Relaxed structures: P6/mmm CoSn(0001) on P63/mmc WSe2(0001)

3 cells of CoSn(0001) on 7 of WSe2(0001), with [01-10] along [5-4-10]; the film is strained by −3.6% and −3.6% in the plane and +2.1% along its normal. The learned potential PET-MAD placed the film on the substrate, for up to three pairs of terminations. DFT then relaxed up to 6 Å on each side of the interface, with the rest of the substrate held and the rest of the film rigid, and the same atoms of each slab alone.

The interface (27 Co, 56 Se, 27 Sn and 28 W atoms), relaxed in r2SCAN+rVV10:
138
Lattice="-1.6497 8.5719 0 -6.5986 -5.7146 0 0 0 50.4" pbc="T T F"
Se -6.592 -1.912 7.02
Se -3.293 -1.912 7.02
Se -4.942 0.946 7.02
Se -1.643 0.946 7.02
Se -6.592 3.803 7.02
Se -3.293 3.803 7.02
Se -1.643 6.66 7.02
W -6.595 -3.817 8.683
W -4.945 -0.959 8.683
W -1.646 -0.959 8.683
W -6.595 1.898 8.683
W -3.296 1.898 8.683
W -4.945 4.755 8.683
W -1.646 4.755 8.683
Se -6.595 -1.912 10.344
Se -3.296 -1.912 10.344
Se -4.945 0.945 10.344
Se -1.646 0.945 10.344
Se -6.595 3.803 10.344
Se -3.296 3.803 10.344
Se -1.646 6.66 10.344
Se -6.599 -3.81 13.66
Se -4.949 -0.952 13.66
Se -1.65 -0.952 13.66
Se -6.599 1.905 13.66
Se -3.299 1.905 13.66
Se -4.949 4.762 13.66
Se -1.65 4.762 13.66
W -6.599 -1.905 15.326
W -3.299 -1.905 15.326
W -4.949 0.952 15.326
W -1.65 0.952 15.326
W -6.599 3.81 15.326
W -3.299 3.81 15.326
W -1.65 6.667 15.326
Se -6.599 -3.81 16.992
Se -4.949 -0.952 16.992
Se -1.65 -0.952 16.992
Se -6.599 1.905 16.992
Se -3.299 1.905 16.992
Se -4.949 4.762 16.992
Se -1.65 4.762 16.992
Se -6.599 -1.905 20.201
Se -3.299 -1.905 20.201
Se -4.949 0.952 20.201
Se -1.65 0.952 20.201
Se -6.599 3.81 20.201
Se -3.299 3.81 20.201
Se -1.65 6.667 20.201
W -6.599 -3.81 21.868
W -4.949 -0.952 21.868
W -1.65 -0.952 21.868
W -6.599 1.905 21.868
W -3.299 1.905 21.868
W -4.949 4.762 21.868
W -1.65 4.762 21.868
Se -6.599 -1.905 23.534
Se -3.299 -1.905 23.534
Se -4.949 0.952 23.534
Se -1.65 0.952 23.534
Se -6.599 3.81 23.534
Se -3.299 3.81 23.534
Se -1.65 6.667 23.534
Se -4.944 4.735 26.749
Se -6.583 -3.815 26.772
Se -4.978 -0.989 26.763
Se -1.621 -0.98 26.774
Se -6.612 1.895 26.765
Se -3.273 1.908 26.759
Se -1.636 4.77 26.795
W -3.297 -1.95 28.405
W -1.607 0.933 28.427
W -4.959 0.953 28.392
W -6.584 3.794 28.438
W -3.295 3.837 28.436
W -6.631 -1.944 28.468
W -1.622 6.654 28.479
Se -4.94 -0.955 30.016
Se -3.286 1.889 30
Se -1.696 -0.972 30.081
Se -4.965 4.759 30.146
Se -6.567 -3.882 30.176
Se -6.509 1.918 30.157
Se -1.675 4.765 30.205
Co -5.151 4.728 32.491
Co -6.133 -4.286 32.572
Co -6.076 2.239 32.568
Sn -5.185 -1.963 32.7
Sn -3.583 2.765 32.686
Sn -1.916 7.569 32.746
Co -2.701 -1.439 32.835
Co -2.65 5.142 32.755
Co -6.846 -0.072 32.895
Co -4.361 0.389 32.92
Co -1.926 0.892 32.94
Co -1.099 3.277 32.887
Sn -6.305 3.76 34.673
Sn -4.097 5.614 34.8
Sn -2.999 -0.084 34.948
Sn -5.759 0.927 34.89
Sn -0.776 1.842 34.904
Sn -1.35 4.699 34.926
Co -5.206 4.684 36.914
Co -5.994 -4.357 36.953
Sn -5.197 -1.968 36.97
Co -2.724 -1.519 36.996
Co -6.846 -0.056 37.01
Co -4.379 0.416 37.011
Co -1.887 0.884 37.018
Co -6.023 2.345 36.954
Sn -3.542 2.789 36.973
Co -1.066 3.265 37.014
Co -2.74 5.171 36.986
Sn -1.898 7.553 36.975
Sn -2.997 -0.066 39.117
Sn -5.746 0.886 39.118
Sn -0.797 1.838 39.118
Sn -6.296 3.743 39.117
Sn -1.347 4.696 39.117
Sn -4.096 5.648 39.118
Co -6.022 -4.354 41.234
Co -2.724 -1.494 41.236
Co -6.849 -0.066 41.235
Co -4.372 0.408 41.234
Co -1.9 0.886 41.235
Co -6.024 2.316 41.236
Co -1.075 3.268 41.236
Co -5.199 4.696 41.235
Co -2.723 5.171 41.234
Sn -5.199 -1.972 41.298
Sn -3.549 2.79 41.298
Sn -1.9 7.552 41.298
Sn -2.998 -0.066 43.439
Sn -5.747 0.886 43.433
Sn -0.798 1.839 43.433
Sn -6.297 3.744 43.439
Sn -1.348 4.696 43.439
Sn -4.098 5.648 43.433

The strained slab of P6/mmm CoSn(0001) alone (27 Co and 27 Sn atoms), relaxed in r2SCAN+rVV10:
54
Lattice="-1.6497 8.5719 0 -6.5986 -5.7146 0 0 0 25.6" pbc="T T F"
Sn -5.198 -1.959 7.256
Sn -3.548 2.802 7.256
Sn -1.899 7.565 7.257
Co -6.003 -4.349 7.711
Co -2.717 -1.507 7.714
Co -6.847 -0.06 7.714
Co -4.353 0.413 7.711
Co -1.898 0.892 7.714
Co -6.017 2.303 7.714
Co -1.068 3.255 7.714
Co -5.197 4.701 7.714
Co -2.703 5.175 7.71
Sn -2.985 -0.075 9.774
Sn -5.735 0.879 9.773
Sn -0.786 1.831 9.773
Sn -6.284 3.736 9.773
Sn -1.335 4.688 9.773
Sn -4.085 5.64 9.773
Co -6.01 -4.36 11.891
Sn -5.184 -1.979 11.872
Co -2.71 -1.503 11.894
Co -6.834 -0.074 11.894
Co -4.36 0.402 11.891
Co -1.885 0.879 11.894
Co -6.009 2.307 11.894
Sn -3.535 2.783 11.872
Co -1.06 3.259 11.894
Co -5.184 4.688 11.894
Co -2.71 5.164 11.891
Sn -1.885 7.545 11.872
Sn -2.984 -0.074 14.025
Sn -5.734 0.878 14.026
Sn -0.785 1.831 14.026
Sn -6.283 3.736 14.025
Sn -1.335 4.688 14.025
Sn -4.084 5.641 14.026
Co -6.009 -4.361 16.142
Co -2.712 -1.501 16.144
Co -6.837 -0.073 16.143
Co -4.36 0.401 16.142
Co -1.888 0.879 16.143
Co -6.011 2.308 16.144
Co -1.062 3.261 16.144
Co -5.187 4.689 16.143
Co -2.71 5.163 16.142
Sn -5.187 -1.979 16.207
Sn -3.537 2.783 16.207
Sn -1.887 7.545 16.207
Sn -2.985 -0.073 18.348
Sn -5.735 0.879 18.341
Sn -0.786 1.831 18.341
Sn -6.284 3.736 18.348
Sn -1.335 4.689 18.348
Sn -4.085 5.641 18.341

The interface (27 Co, 56 Se, 27 Sn and 28 W atoms), relaxed in r2SCAN+rVV10:
138
Lattice="-1.6497 8.5719 0 -6.5986 -5.7146 0 0 0 51.2" pbc="T T F"
Se -6.592 -1.912 6.707
Se -3.293 -1.912 6.707
Se -4.942 0.946 6.707
Se -1.643 0.946 6.707
Se -6.592 3.803 6.707
Se -3.293 3.803 6.707
Se -1.643 6.66 6.707
W -6.595 -3.817 8.37
W -4.945 -0.959 8.37
W -1.646 -0.959 8.37
W -6.595 1.898 8.37
W -3.296 1.898 8.37
W -4.945 4.755 8.37
W -1.646 4.755 8.37
Se -6.595 -1.912 10.031
Se -3.296 -1.912 10.031
Se -4.945 0.945 10.031
Se -1.646 0.945 10.031
Se -6.595 3.803 10.031
Se -3.296 3.803 10.031
Se -1.646 6.66 10.031
Se -6.599 -3.81 13.347
Se -4.949 -0.952 13.347
Se -1.65 -0.952 13.347
Se -6.599 1.905 13.347
Se -3.299 1.905 13.347
Se -4.949 4.762 13.347
Se -1.65 4.762 13.347
W -6.599 -1.905 15.013
W -3.299 -1.905 15.013
W -4.949 0.952 15.013
W -1.65 0.952 15.013
W -6.599 3.81 15.013
W -3.299 3.81 15.013
W -1.65 6.667 15.013
Se -6.599 -3.81 16.679
Se -4.949 -0.952 16.679
Se -1.65 -0.952 16.679
Se -6.599 1.905 16.679
Se -3.299 1.905 16.679
Se -4.949 4.762 16.679
Se -1.65 4.762 16.679
Se -6.599 -1.905 19.888
Se -3.299 -1.905 19.888
Se -4.949 0.952 19.888
Se -1.65 0.952 19.888
Se -6.599 3.81 19.888
Se -3.299 3.81 19.888
Se -1.65 6.667 19.888
W -6.599 -3.81 21.555
W -4.949 -0.952 21.555
W -1.65 -0.952 21.555
W -6.599 1.905 21.555
W -3.299 1.905 21.555
W -4.949 4.762 21.555
W -1.65 4.762 21.555
Se -6.599 -1.905 23.221
Se -3.299 -1.905 23.221
Se -4.949 0.952 23.221
Se -1.65 0.952 23.221
Se -6.599 3.81 23.221
Se -3.299 3.81 23.221
Se -1.65 6.667 23.221
Se -6.624 -3.762 26.492
Se -4.976 -0.911 26.493
Se -1.672 -0.91 26.493
Se -6.625 1.945 26.49
Se -3.322 1.951 26.494
Se -4.968 4.803 26.491
Se -1.674 4.804 26.502
W -6.623 -1.862 28.166
W -3.324 -1.864 28.156
W -4.973 0.995 28.156
W -1.672 0.995 28.157
W -6.622 3.852 28.15
W -3.322 3.852 28.167
W -1.674 6.708 28.164
Se -6.618 -3.77 29.824
Se -4.968 -0.907 29.824
Se -1.677 -0.906 29.823
Se -3.324 1.942 29.827
Se -6.622 1.954 29.82
Se -4.98 4.804 29.823
Se -1.674 4.807 29.844
Sn -5.596 -1.692 33.432
Sn -6.131 1.165 33.432
Sn -1.18 2.103 33.429
Sn -3.925 3.066 33.431
Sn -4.495 5.918 33.431
Sn -2.289 7.814 33.432
Sn -3.385 0.205 35.541
Sn -6.684 4.015 35.541
Sn -1.736 4.967 35.542
Co -6.686 -2.654 35.617
Co -4.212 -2.175 35.62
Co -5.86 -0.271 35.618
Co -0.91 0.681 35.617
Co -7.508 1.634 35.621
Co -5.034 2.11 35.617
Co -2.561 2.585 35.619
Co -4.211 4.492 35.616
Co -3.386 6.872 35.617
Sn -5.589 -1.7 37.727
Sn -6.131 1.156 37.727
Sn -1.185 2.108 37.727
Sn -3.937 3.064 37.726
Sn -4.484 5.92 37.726
Sn -2.287 7.825 37.726
Co -6.687 -2.651 39.86
Co -4.21 -2.177 39.86
Co -5.859 -0.271 39.86
Sn -3.386 0.206 39.858
Co -0.91 0.681 39.86
Co -7.509 1.633 39.86
Co -5.037 2.111 39.86
Co -2.56 2.586 39.86
Sn -6.685 4.015 39.858
Co -4.21 4.491 39.86
Sn -1.736 4.968 39.858
Co -3.387 6.873 39.86
Sn -5.582 -1.699 41.982
Sn -6.134 1.158 41.982
Sn -1.185 2.111 41.982
Sn -3.933 3.063 41.982
Sn -4.484 5.92 41.982
Sn -2.283 7.825 41.982
Co -6.693 -2.648 44.044
Co -4.21 -2.176 44.043
Co -5.871 -0.274 44.042
Co -0.922 0.678 44.042
Co -7.51 1.633 44.043
Co -5.044 2.114 44.044
Co -2.561 2.586 44.043
Co -4.221 4.488 44.042
Co -3.394 6.876 44.044
Sn -3.396 0.207 44.501
Sn -6.696 4.017 44.501
Sn -1.747 4.969 44.501

The strained slab of P6/mmm CoSn(0001) alone (27 Co and 27 Sn atoms), relaxed in r2SCAN+rVV10:
54
Lattice="-1.6497 8.5719 0 -6.5986 -5.7146 0 0 0 25.6" pbc="T T F"
Sn -5.587 -1.7 7.273
Sn -6.135 1.158 7.272
Sn -1.186 2.11 7.272
Sn -3.937 3.063 7.273
Sn -4.486 5.92 7.272
Sn -2.287 7.825 7.273
Sn -3.387 0.205 9.385
Sn -6.686 4.014 9.385
Sn -1.737 4.967 9.385
Co -6.686 -2.652 9.455
Co -4.211 -2.176 9.458
Co -5.861 -0.271 9.455
Co -0.912 0.681 9.455
Co -7.511 1.633 9.458
Co -5.037 2.11 9.455
Co -2.562 2.586 9.458
Co -4.211 4.491 9.455
Co -3.387 6.872 9.455
Sn -5.588 -1.7 11.566
Sn -6.134 1.156 11.566
Sn -1.185 2.109 11.566
Sn -3.938 3.062 11.566
Sn -4.485 5.918 11.566
Sn -2.289 7.825 11.566
Co -6.688 -2.652 13.701
Co -4.211 -2.177 13.701
Co -5.86 -0.272 13.701
Sn -3.387 0.205 13.7
Co -0.911 0.681 13.701
Co -7.51 1.632 13.701
Co -5.038 2.11 13.701
Co -2.561 2.585 13.701
Sn -6.686 4.015 13.7
Co -4.211 4.49 13.701
Sn -1.737 4.967 13.7
Co -3.389 6.872 13.701
Sn -5.584 -1.7 15.823
Sn -6.135 1.158 15.823
Sn -1.186 2.11 15.823
Sn -3.934 3.062 15.823
Sn -4.486 5.92 15.823
Sn -2.284 7.824 15.823
Co -6.694 -2.649 17.885
Co -4.212 -2.177 17.884
Co -5.872 -0.275 17.883
Co -0.923 0.677 17.883
Co -7.511 1.633 17.884
Co -5.045 2.113 17.885
Co -2.562 2.585 17.884
Co -4.222 4.487 17.883
Co -3.395 6.875 17.885
Sn -3.398 0.206 18.342
Sn -6.697 4.016 18.342
Sn -1.748 4.968 18.342

The interface (27 Co, 56 Se, 27 Sn and 28 W atoms), relaxed in r2SCAN+rVV10:
138
Lattice="-1.6497 8.5719 0 -6.5986 -5.7146 0 0 0 51.84" pbc="T T F"
Se -6.592 -1.912 6.54
Se -3.293 -1.912 6.54
Se -4.942 0.946 6.54
Se -1.643 0.946 6.54
Se -6.592 3.803 6.54
Se -3.293 3.803 6.54
Se -1.643 6.66 6.54
W -6.595 -3.817 8.204
W -4.945 -0.959 8.204
W -1.646 -0.959 8.204
W -6.595 1.898 8.204
W -3.296 1.898 8.204
W -4.945 4.755 8.204
W -1.646 4.755 8.204
Se -6.595 -1.912 9.864
Se -3.296 -1.912 9.864
Se -4.945 0.945 9.864
Se -1.646 0.945 9.864
Se -6.595 3.803 9.864
Se -3.296 3.803 9.864
Se -1.646 6.66 9.864
Se -6.599 -3.81 13.181
Se -4.949 -0.952 13.181
Se -1.65 -0.952 13.181
Se -6.599 1.905 13.181
Se -3.299 1.905 13.181
Se -4.949 4.762 13.181
Se -1.65 4.762 13.181
W -6.599 -1.905 14.847
W -3.299 -1.905 14.847
W -4.949 0.952 14.847
W -1.65 0.952 14.847
W -6.599 3.81 14.847
W -3.299 3.81 14.847
W -1.65 6.667 14.847
Se -6.599 -3.81 16.513
Se -4.949 -0.952 16.513
Se -1.65 -0.952 16.513
Se -6.599 1.905 16.513
Se -3.299 1.905 16.513
Se -4.949 4.762 16.513
Se -1.65 4.762 16.513
Se -6.599 -1.905 19.722
Se -3.299 -1.905 19.722
Se -4.949 0.952 19.722
Se -1.65 0.952 19.722
Se -6.599 3.81 19.722
Se -3.299 3.81 19.722
Se -1.65 6.667 19.722
W -6.599 -3.81 21.388
W -4.949 -0.952 21.388
W -1.65 -0.952 21.388
W -6.599 1.905 21.388
W -3.299 1.905 21.388
W -4.949 4.762 21.388
W -1.65 4.762 21.388
Se -6.599 -1.905 23.055
Se -3.299 -1.905 23.055
Se -4.949 0.952 23.055
Se -1.65 0.952 23.055
Se -6.599 3.81 23.055
Se -3.299 3.81 23.055
Se -1.65 6.667 23.055
Se -6.573 -3.787 26.302
Se -4.922 -0.918 26.309
Se -1.628 -0.933 26.309
Se -6.58 1.937 26.32
Se -3.287 1.931 26.294
Se -4.942 4.799 26.306
Se -1.621 4.802 26.297
W -3.279 3.846 27.947
W -6.573 -1.879 27.961
W -3.279 -1.875 27.982
W -4.93 0.983 27.981
W -1.633 0.978 27.958
W -6.579 3.839 27.987
W -1.628 6.696 27.985
Se -6.597 -3.779 29.629
Se -1.632 -0.916 29.65
Se -3.271 1.955 29.61
Se -4.916 4.79 29.643
Se -1.627 4.774 29.618
Se -4.933 -0.925 29.65
Se -6.577 1.935 29.666
Sn -5.186 -3.669 32.811
Sn -3.633 0.99 32.827
Sn -1.967 5.94 32.816
Sn -3.044 -1.771 34.549
Sn -6.342 2.042 34.53
Sn -1.396 2.993 34.477
Co -6.397 -4.667 34.831
Co -5.541 -2.176 34.837
Co -7.108 -0.365 34.836
Co -2.148 0.594 34.846
Co -3.877 2.58 34.822
Co -3.094 4.848 34.826
Co -4.765 0.078 34.87
Co -5.442 4.392 34.857
Co -2.233 7.367 34.868
Sn -5.237 -3.675 36.905
Sn -3.595 1.086 36.907
Sn -1.947 5.851 36.906
Sn -5.805 -0.824 36.992
Sn -0.842 0.148 36.992
Sn -4.132 3.938 36.984
Co -6.343 -4.625 39.068
Co -5.517 -2.247 39.068
Sn -3.044 -1.77 39.066
Co -7.168 -0.342 39.068
Co -4.694 0.137 39.068
Co -2.219 0.61 39.068
Sn -6.343 2.04 39.066
Co -3.867 2.515 39.068
Sn -1.394 2.993 39.066
Co -5.518 4.42 39.068
Co -3.044 4.899 39.068
Co -2.218 7.278 39.068
Sn -5.243 -3.676 41.149
Sn -3.594 1.086 41.149
Sn -1.944 5.848 41.149
Sn -5.794 -0.819 41.234
Sn -0.845 0.133 41.234
Sn -4.144 3.943 41.234
Co -6.299 -4.585 43.292
Co -5.509 -2.306 43.291
Co -7.222 -0.321 43.291
Co -4.649 0.177 43.292
Co -2.273 0.631 43.291
Co -3.859 2.456 43.291
Co -5.573 4.441 43.291
Co -2.999 4.94 43.292
Co -2.209 7.218 43.291
Sn -3.047 -1.768 43.605
Sn -6.346 2.041 43.605
Sn -1.397 2.994 43.605
Sn -5.792 -0.819 45.346
Sn -0.843 0.133 45.346
Sn -4.143 3.943 45.346

The strained slab of P6/mmm CoSn(0001) alone (27 Co and 27 Sn atoms), relaxed in r2SCAN+rVV10:
54
Lattice="-1.6497 8.5719 0 -6.5986 -5.7146 0 0 0 25.6" pbc="T T F"
Sn -5.244 -3.672 6.528
Sn -3.595 1.089 6.528
Sn -1.945 5.852 6.528
Sn -3.043 -1.766 8.257
Sn -6.343 2.044 8.257
Sn -1.394 2.996 8.257
Co -6.399 -4.672 8.571
Co -5.532 -2.172 8.572
Co -7.1 -0.361 8.578
Co -4.75 0.09 8.572
Co -2.151 0.591 8.578
Co -3.882 2.59 8.572
Co -5.45 4.401 8.578
Co -3.1 4.853 8.571
Co -2.233 7.352 8.572
Sn -5.243 -3.672 10.641
Sn -3.594 1.09 10.641
Sn -1.944 5.852 10.641
Sn -5.793 -0.815 10.72
Sn -0.844 0.137 10.72
Sn -4.143 3.947 10.72
Co -6.344 -4.623 12.8
Co -5.518 -2.244 12.8
Sn -3.045 -1.767 12.798
Co -7.168 -0.34 12.8
Co -4.695 0.139 12.8
Co -2.22 0.613 12.8
Sn -6.344 2.043 12.798
Co -3.869 2.518 12.8
Sn -1.395 2.995 12.798
Co -5.519 4.422 12.8
Co -3.045 4.902 12.8
Co -2.219 7.28 12.8
Sn -5.244 -3.674 14.881
Sn -3.595 1.088 14.881
Sn -1.945 5.85 14.881
Sn -5.795 -0.817 14.966
Sn -0.846 0.136 14.966
Sn -4.145 3.945 14.966
Co -6.3 -4.582 17.025
Co -5.51 -2.304 17.023
Co -7.223 -0.319 17.023
Co -4.65 0.18 17.025
Co -2.274 0.633 17.023
Co -3.86 2.458 17.023
Co -5.574 4.443 17.023
Co -3.001 4.942 17.025
Co -2.211 7.221 17.023
Sn -3.048 -1.766 17.337
Sn -6.347 2.044 17.337
Sn -1.398 2.996 17.337
Sn -5.793 -0.817 19.079
Sn -0.844 0.136 19.079
Sn -4.144 3.946 19.079
